Relaxed surfaces of In2CdGeAs4 (I-4)

Miller indices refer to the conventional cell with roughly a = 6.0 Å, c = 11.8 Å. A slab's termination, or an adsorbate's site, needn't be the most stable one. Unless it was free, the lattice is the bulk crystal's, which may come from another functional.

A (102) slab (16 As, 4 Cd, 4 Ge and 8 In atoms), relaxed in RPBE with the first 16 atoms held:
32
Lattice="6.1389 0 0 0 17.3566 0 0 0 21.0954" pbc="T T F"
As 1.436 2.267 9.437
As 1.626 15.218 9.36
Ge 0 4.336 9.466
As 1.443 6.399 9.5
In 0 8.675 9.466
In 0 13.014 9.466
Cd 0 17.353 9.466
As 1.634 10.816 9.566
As 4.696 4.368 11.529
In 3.069 2.164 11.635
Cd 3.069 6.504 11.635
As 4.505 8.774 11.606
Ge 3.069 10.843 11.635
In 3.069 15.182 11.635
As 4.513 12.906 11.669
As 4.703 17.323 11.736
As 4.892 8.681 7.047
As 4.813 13.262 7.071
As 4.649 17.182 7.094
As 5.003 4.316 7.239
Cd 3.599 10.913 7.715
In 3.523 2.151 7.789
In 3.526 6.55 7.797
Ge 3.559 15.166 7.858
Ge 0.459 17.334 13.247
In 0.515 4.341 13.349
In 0.486 8.684 13.296
Cd 0.465 12.956 13.361
As 2.007 10.828 13.882
As 1.673 1.971 14.003
As 1.612 15.357 13.958
As 1.777 6.495 14.113

A (102) slab (16 As, 4 Cd, 4 Ge and 8 In atoms), relaxed in RPBE with the first 16 atoms held:
32
Lattice="6.1389 0 0 0 17.3566 0 0 0 21.0954" pbc="T T F"
As 4.892 8.681 5.797
As 4.813 13.262 5.821
As 4.649 17.182 5.844
As 5.003 4.316 5.989
In 3.523 2.151 6.539
In 3.526 6.55 6.547
Cd 3.599 10.913 6.465
Ge 3.559 15.166 6.608
As 1.626 15.218 8.11
As 1.436 2.267 8.187
Ge 0 4.336 8.216
As 1.443 6.399 8.25
In 0 8.675 8.216
In 0 13.014 8.216
Cd 0 17.353 8.216
As 1.634 10.816 8.316
As 4.654 4.432 10.264
In 3.075 2.22 10.41
As 4.485 8.765 10.395
Ge 3.051 10.857 10.443
As 4.61 17.314 10.44
As 4.549 12.897 10.459
In 3.003 15.096 10.493
Cd 2.875 6.557 10.607
Ge 0.371 0.003 11.941
In 0.425 4.332 12.125
In 0.416 8.71 12.124
Cd 0.458 12.969 12.195
As 1.613 1.969 12.739
As 1.987 10.829 12.69
As 1.53 15.407 12.76
As 1.623 6.49 13.025

A (102) slab with H added as an adsorbate (16 As, 4 Cd, 4 Ge, 1 H and 8 In atoms), relaxed in RPBE with the first 16 atoms held:
33
Lattice="6.1389 0 0 0 17.3566 0 0 0 21.0954" pbc="T T F"
As 4.892 8.681 5.797
As 4.813 13.262 5.821
As 4.649 17.182 5.844
As 5.003 4.316 5.989
In 3.523 2.151 6.539
In 3.526 6.55 6.547
Cd 3.599 10.913 6.465
Ge 3.559 15.166 6.608
As 1.626 15.218 8.11
As 1.436 2.267 8.187
Ge 0 4.336 8.216
As 1.443 6.399 8.25
In 0 8.675 8.216
In 0 13.014 8.216
Cd 0 17.353 8.216
As 1.634 10.816 8.316
As 4.656 4.368 10.259
As 4.49 8.77 10.391
Ge 3.069 10.887 10.432
As 4.522 12.965 10.43
As 4.674 17.324 10.412
In 3.024 2.131 10.465
Cd 2.926 6.512 10.602
In 2.958 15.215 10.551
In 0.443 4.306 12.122
In 0.442 8.707 12.093
Cd 0.421 12.986 12.18
Ge 0.067 0.041 12.38
As 1.982 10.847 12.661
As 1.626 1.987 12.781
As 1.494 15.396 12.771
As 1.638 6.495 12.992
H 5.277 0.102 13.637

A (102) slab with H added as an adsorbate (16 As, 4 Cd, 4 Ge, 1 H and 8 In atoms), relaxed in RPBE with the first 16 atoms held:
33
Lattice="6.1389 0 0 0 17.3566 0 0 0 21.0954" pbc="T T F"
As 1.777 6.495 5.732
As 1.673 1.971 5.842
As 1.612 15.357 5.888
As 2.007 10.828 5.963
In 0.515 4.341 6.496
In 0.486 8.684 6.549
Cd 0.465 12.956 6.484
Ge 0.459 17.334 6.598
As 4.703 17.323 8.11
In 3.069 2.164 8.21
Cd 3.069 6.504 8.21
As 4.505 8.774 8.239
Ge 3.069 10.843 8.21
As 4.513 12.906 8.176
In 3.069 15.182 8.21
As 4.696 4.368 8.316
As 1.598 10.825 10.324
As 1.405 2.214 10.384
Ge 6.134 4.317 10.412
As 1.381 6.42 10.382
In 6.079 13.02 10.436
In 6.034 8.709 10.474
As 1.59 15.241 10.468
Cd 6.002 17.333 10.565
In 3.439 2.101 12.075
In 3.367 6.256 12.116
Ge 3.393 15.224 12.133
Cd 3.385 11.314 12.209
As 4.351 8.716 12.624
As 4.985 4.225 12.675
As 4.814 13.395 12.88
As 4.566 17.2 12.903
H 5.431 8.418 13.676

A (102) slab with H added as an adsorbate (16 As, 4 Cd, 4 Ge, 1 H and 8 In atoms), relaxed in RPBE with the first 16 atoms held:
33
Lattice="6.1389 0 0 0 17.3566 0 0 0 21.0954" pbc="T T F"
As 4.892 8.681 5.797
As 4.813 13.262 5.821
As 4.649 17.182 5.844
As 5.003 4.316 5.989
In 3.523 2.151 6.539
In 3.526 6.55 6.547
Cd 3.599 10.913 6.465
Ge 3.559 15.166 6.608
As 1.626 15.218 8.11
As 1.436 2.267 8.187
Ge 0 4.336 8.216
As 1.443 6.399 8.25
In 0 8.675 8.216
In 0 13.014 8.216
Cd 0 17.353 8.216
As 1.634 10.816 8.316
As 4.659 4.374 10.267
As 4.447 8.696 10.379
Ge 3.123 10.855 10.352
As 4.485 12.969 10.433
In 3.025 2.151 10.463
In 2.939 15.24 10.532
As 4.661 17.334 10.454
Cd 2.867 6.451 10.589
In 0.417 4.262 12.141
In 0.319 8.427 12.114
Cd 0.262 13.354 12.23
As 1.553 10.869 12.324
Ge 0.093 0.077 12.402
As 1.625 1.99 12.819
As 1.577 15.51 12.87
As 1.671 6.408 13.064
H 2.6 10.691 13.43

A (102) slab (16 As, 4 Cd, 4 Ge and 8 In atoms), relaxed in RPBE with the first 16 atoms held:
32
Lattice="6.1389 0 0 0 17.3566 0 0 0 21.0954" pbc="T T F"
As 1.777 6.495 5.732
As 1.673 1.971 5.842
As 1.612 15.357 5.888
As 2.007 10.828 5.963
In 0.515 4.341 6.496
In 0.486 8.684 6.549
Cd 0.465 12.956 6.484
Ge 0.459 17.334 6.598
As 4.703 17.323 8.11
In 3.069 2.164 8.21
Cd 3.069 6.504 8.21
As 4.505 8.774 8.239
Ge 3.069 10.843 8.21
As 4.513 12.906 8.176
In 3.069 15.182 8.21
As 4.696 4.368 8.316
As 1.652 10.796 10.342
As 1.404 2.239 10.383
Ge 0.005 4.345 10.418
As 1.407 6.424 10.368
In 6.111 12.942 10.415
In 6.015 8.71 10.536
As 1.578 15.211 10.457
Cd 6.044 17.342 10.566
Ge 3.484 15.156 11.989
In 3.458 2.149 12.066
In 3.463 6.522 12.091
Cd 3.573 10.925 12.229
As 4.968 4.298 12.627
As 4.787 13.285 12.8
As 4.795 8.656 12.932
As 4.525 17.173 12.853
